Relaxed structures: CsCdAs

Films of CsCdAs with (100) faces were cut to different thicknesses. Each has the bulk's composition, and bare surfaces. Indices refer to the conventional cell of the ordered crystal (P4/nmm). The in-plane lattice was held at the bulk's, and all atoms relaxed.

CsCdAs (P4/nmm), relaxed in HSE06:
{"group": "P4/nmm", "origin": 2, "cell": {"a": 4.677, "c": 8.885}, "sites": [["As", "2c", 0.25, 0.25, 0.1776], ["Cd", "2a", 0.25, 0.75, 0], ["Cs", "2c", 0.25, 0.25, 0.6553]]}

CsCdAs (P4/nmm), relaxed in r2SCAN+rVV10:
{"group": "P4/nmm", "origin": 2, "cell": {"a": 4.639, "c": 8.603}, "sites": [["As", "2c", 0.25, 0.25, 0.1832], ["Cd", "2a", 0.25, 0.75, 0], ["Cs", "2c", 0.25, 0.25, 0.6453]]}

The (100) surface of CsCdAs (P4/nmm), 6.9 Å film, relaxed in HSE06:
9
Lattice="4.6776 0 0 0 8.8875 0 0 0 17.6032" pbc="T T F"
Cs 0 6.033 6.176
As 0 1.306 6.366
Cd 2.339 0.168 6.706
Cs 2.339 3.165 8.802
As 2.339 7.06 8.802
Cd 0 8.841 8.802
Cd 2.339 0.168 10.897
As 0 1.306 11.237
Cs 0 6.033 11.428

The (100) surface of CsCdAs (P4/nmm), 6.9 Å film, relaxed in PBEsol:
9
Lattice="4.6032 0 0 0 8.6538 0 0 0 17.6032" pbc="T T F"
Cs 0 5.846 6.209
As 0 1.318 6.382
Cd 2.302 0.153 6.737
Cs 2.302 3.083 8.802
As 2.302 6.843 8.802
Cd 0 8.625 8.802
Cd 2.302 0.153 10.866
As 0 1.318 11.222
Cs 0 5.846 11.394

The (100) surface of CsCdAs (P4/nmm), 6.9 Å film, relaxed in r2SCAN:
9
Lattice="4.6784 0 0 0 8.7652 0 0 0 17.6032" pbc="T T F"
Cs 0 5.904 6.154
As 0 1.317 6.369
Cd 2.339 0.17 6.716
Cs 2.339 3.147 8.802
As 2.339 6.956 8.802
Cd 0 8.725 8.802
Cd 2.339 0.17 10.887
As 0 1.317 11.234
Cs 0 5.904 11.449

The (100) surface of CsCdAs (P4/nmm), 6.9 Å film, relaxed in r2SCAN+rVV10:
9
Lattice="4.6387 0 0 0 8.6036 0 0 0 17.6032" pbc="T T F"
Cs 0 5.713 6.176
As 0 1.348 6.378
Cd 2.319 0.18 6.715
Cs 2.319 3.111 8.802
As 2.319 6.824 8.802
Cd 0 8.576 8.802
Cd 2.319 0.18 10.888
As 0 1.348 11.225
Cs 0 5.713 11.427

The (100) surface of CsCdAs (P4/nmm), 9.2 Å film, relaxed in HSE06:
12
Lattice="4.6776 0 0 0 8.8875 0 0 0 19.9048" pbc="T T F"
Cs 0 6.146 6.156
As 0 1.615 6.533
Cd 2.339 0.4 6.656
As 2.339 7.294 8.645
Cd 0 0.075 8.848
Cs 2.339 3.219 8.869
Cs 0 5.668 11.036
Cd 2.339 8.812 11.056
As 0 1.593 11.26
Cd 0 8.487 13.248
As 2.339 7.273 13.372
Cs 2.339 2.742 13.749

The (100) surface of CsCdAs (P4/nmm), 9.2 Å film, relaxed in PBEsol:
12
Lattice="4.6032 0 0 0 8.6538 0 0 0 19.9048" pbc="T T F"
Cs 0 5.96 6.202
As 0 1.602 6.567
Cd 2.302 0.365 6.706
As 2.302 7.053 8.676
Cd 0 0.073 8.869
Cs 2.302 3.151 8.884
Cs 0 5.503 11.02
Cd 2.302 8.581 11.035
As 0 1.6 11.229
Cd 0 8.289 13.199
As 2.302 7.052 13.337
Cs 2.302 2.694 13.702

The (100) surface of CsCdAs (P4/nmm), 9.2 Å film, relaxed in r2SCAN:
12
Lattice="4.6784 0 0 0 8.7652 0 0 0 19.9048" pbc="T T F"
Cs 0 6.018 6.128
As 0 1.609 6.526
Cd 2.339 0.391 6.664
As 2.339 7.177 8.652
Cd 0 0.073 8.849
Cs 2.339 3.205 8.868
Cs 0 5.56 11.037
Cd 2.339 8.692 11.056
As 0 1.589 11.253
Cd 0 8.374 13.241
As 2.339 7.156 13.378
Cs 2.339 2.747 13.777

The (100) surface of CsCdAs (P4/nmm), 9.2 Å film, relaxed in r2SCAN+rVV10:
12
Lattice="4.6387 0 0 0 8.6036 0 0 0 19.9048" pbc="T T F"
Cs 0 5.8 6.152
As 0 1.638 6.543
Cd 2.319 0.399 6.669
As 2.319 7.03 8.649
Cd 0 0.074 8.844
Cs 2.319 3.166 8.898
Cs 0 5.438 11.007
Cd 2.319 8.529 11.06
As 0 1.574 11.256
Cd 0 8.205 13.236
As 2.319 6.966 13.362
Cs 2.319 2.804 13.753

The (100) surface of CsCdAs (P4/nmm), 11.5 Å film, relaxed in HSE06:
15
Lattice="4.6776 0 0 0 8.8875 0 0 0 22.2064" pbc="T T F"
Cs 0 6.063 6.133
As 0 1.414 6.414
Cd 2.339 0.232 6.646
As 2.339 7.157 8.705
Cs 2.339 3.115 8.767
Cd 0 8.837 8.787
As 0 1.463 11.103
Cs 0 5.741 11.103
Cd 2.339 8.788 11.103
Cs 2.339 3.115 13.439
Cd 0 8.837 13.419
As 2.339 7.157 13.502
Cd 2.339 0.232 15.561
As 0 1.414 15.793
Cs 0 6.063 16.074

The (100) surface of CsCdAs (P4/nmm), 11.5 Å film, relaxed in PBEsol:
15
Lattice="4.6032 0 0 0 8.6538 0 0 0 22.2064" pbc="T T F"
Cs 0 5.878 6.202
As 0 1.421 6.468
Cd 2.302 0.212 6.716
Cs 2.302 3.048 8.808
As 2.302 6.932 8.751
Cd 0 8.611 8.823
As 0 1.479 11.103
Cs 0 5.556 11.103
Cd 2.302 8.559 11.103
Cs 2.302 3.048 13.398
Cd 0 8.611 13.383
As 2.302 6.932 13.456
Cd 2.302 0.212 15.491
As 0 1.421 15.738
Cs 0 5.878 16.004

The (100) surface of CsCdAs (P4/nmm), 11.5 Å film, relaxed in r2SCAN:
15
Lattice="4.6784 0 0 0 8.7652 0 0 0 22.2064" pbc="T T F"
Cs 0 5.932 6.108
As 0 1.424 6.413
Cd 2.339 0.236 6.654
As 2.339 7.048 8.706
Cs 2.339 3.105 8.777
Cd 0 8.717 8.783
As 0 1.46 11.103
Cs 0 5.624 11.103
Cd 2.339 8.665 11.103
Cs 2.339 3.105 13.429
Cd 0 8.717 13.423
As 2.339 7.048 13.5
Cd 2.339 0.236 15.553
As 0 1.424 15.793
Cs 0 5.932 16.099

The (100) surface of CsCdAs (P4/nmm), 11.5 Å film, relaxed in r2SCAN+rVV10:
15
Lattice="4.6387 0 0 0 8.6036 0 0 0 22.2064" pbc="T T F"
Cs 0 5.719 6.145
As 0 1.46 6.437
Cd 2.319 0.249 6.67
As 2.319 6.904 8.715
Cs 2.319 3.078 8.817
Cd 0 8.563 8.786
As 0 1.461 11.103
Cs 0 5.494 11.103
Cd 2.319 8.507 11.103
Cs 2.319 3.078 13.39
Cd 0 8.563 13.42
As 2.319 6.904 13.492
Cd 2.319 0.249 15.537
As 0 1.46 15.769
Cs 0 5.719 16.061

The (100) surface of CsCdAs (P4/nmm), 13.8 Å film, relaxed in HSE06:
18
Lattice="4.6776 0 0 0 8.8875 0 0 0 24.508" pbc="T T F"
Cs 0 6.17 6.108
As 0 1.596 6.464
Cd 2.339 0.389 6.627
As 2.339 7.288 8.634
Cd 0 0.078 8.79
Cs 2.339 3.249 8.8
Cd 2.339 0.009 11.043
Cs 0 5.851 11.042
As 0 1.574 11.158
As 2.339 7.313 13.35
Cs 2.339 3.036 13.466
Cd 0 8.879 13.465
Cs 0 5.639 15.708
Cd 2.339 8.81 15.718
As 0 1.599 15.874
Cd 0 8.498 17.881
As 2.339 7.292 18.044
Cs 2.339 2.717 18.399

The (100) surface of CsCdAs (P4/nmm), 13.8 Å film, relaxed in PBEsol:
18
Lattice="4.6032 0 0 0 8.6538 0 0 0 24.508" pbc="T T F"
Cs 0 5.975 6.194
As 0 1.585 6.541
Cd 2.302 0.353 6.716
As 2.302 7.044 8.698
Cd 0 0.068 8.849
Cs 2.302 3.171 8.858
Cd 2.302 0.003 11.054
Cs 0 5.66 11.066
As 0 1.574 11.175
As 2.302 7.08 13.333
Cs 2.302 2.994 13.442
Cd 0 8.65 13.454
Cs 0 5.483 15.65
Cd 2.302 8.586 15.659
As 0 1.61 15.81
Cd 0 8.301 17.792
As 2.302 7.069 17.967
Cs 2.302 2.679 18.314

The (100) surface of CsCdAs (P4/nmm), 13.8 Å film, relaxed in r2SCAN:
18
Lattice="4.6784 0 0 0 8.7652 0 0 0 24.508" pbc="T T F"
Cs 0 6.037 6.083
As 0 1.594 6.46
Cd 2.339 0.383 6.636
As 2.339 7.17 8.639
Cd 0 0.072 8.788
Cs 2.339 3.233 8.805
Cd 2.339 0.005 11.039
Cs 0 5.728 11.048
As 0 1.567 11.154
As 2.339 7.198 13.354
Cs 2.339 3.037 13.46
Cd 0 8.76 13.469
Cs 0 5.532 15.703
Cd 2.339 8.693 15.72
As 0 1.595 15.869
Cd 0 8.382 17.872
As 2.339 7.172 18.048
Cs 2.339 2.728 18.425

The (100) surface of CsCdAs (P4/nmm), 13.8 Å film, relaxed in r2SCAN+rVV10:
18
Lattice="4.6387 0 0 0 8.6036 0 0 0 24.508" pbc="T T F"
Cs 0 5.822 6.128
As 0 1.626 6.493
Cd 2.319 0.394 6.661
As 2.319 7.024 8.655
Cd 0 0.077 8.802
Cs 2.319 3.202 8.853
Cd 2.319 0.005 11.046
Cs 0 5.587 11.054
As 0 1.568 11.164
As 2.319 7.036 13.344
Cs 2.319 3.017 13.454
Cd 0 8.598 13.462
Cs 0 5.401 15.655
Cd 2.319 8.527 15.706
As 0 1.58 15.853
Cd 0 8.209 17.847
As 2.319 6.978 18.015
Cs 2.319 2.782 18.38
